Relaxed structures: Fm-3m TiC(100) on P63/mmc Co(0001)

3 cells of TiC(100) on 5 of Co(0001), with [001] along [1-100]; the film is strained by −1.2% and −5.0% in the plane and +1.7% along its normal. The learned potential PET-MAD placed the film on the substrate, for up to three pairs of terminations. DFT then relaxed up to 6 Å on each side of the interface, with the rest of the substrate held and the rest of the film rigid, and the same atoms of each slab alone.

The strained slab of Fm-3m TiC(100) alone (18 C and 18 Ti atoms), relaxed in r2SCAN+rVV10:
36
Lattice="0 4.2717 0 -6.1656 -2.1358 0 0 0 25.6" pbc="T T F"
C -2.459 -0.271 7.277
C -4.514 1.865 7.277
C -0.404 1.865 7.277
Ti -4.514 -0.272 7.392
Ti -2.459 1.864 7.392
Ti -0.403 4 7.392
C -4.514 -0.272 9.5
Ti -2.459 -0.272 9.541
Ti -4.514 1.864 9.541
C -2.459 1.864 9.5
Ti -0.404 1.864 9.541
C -0.404 4 9.5
Ti -4.514 -0.272 11.713
C -2.459 -0.272 11.694
C -4.514 1.864 11.694
Ti -2.459 1.864 11.713
C -0.404 1.864 11.694
Ti -0.404 4 11.712
C -4.514 -0.272 13.904
Ti -2.459 -0.271 13.889
Ti -4.514 1.865 13.889
C -2.459 1.864 13.904
Ti -0.404 1.865 13.889
C -0.403 4 13.904
Ti -4.514 -0.271 16.063
C -2.459 -0.273 16.088
C -4.514 1.863 16.088
Ti -2.459 1.865 16.063
C -0.404 1.863 16.088
Ti -0.403 4.001 16.063
Ti -2.458 -0.272 18.19
Ti -4.513 1.864 18.19
Ti -0.403 1.864 18.19
C -4.513 -0.272 18.305
C -2.458 1.864 18.305
C -0.402 4 18.305
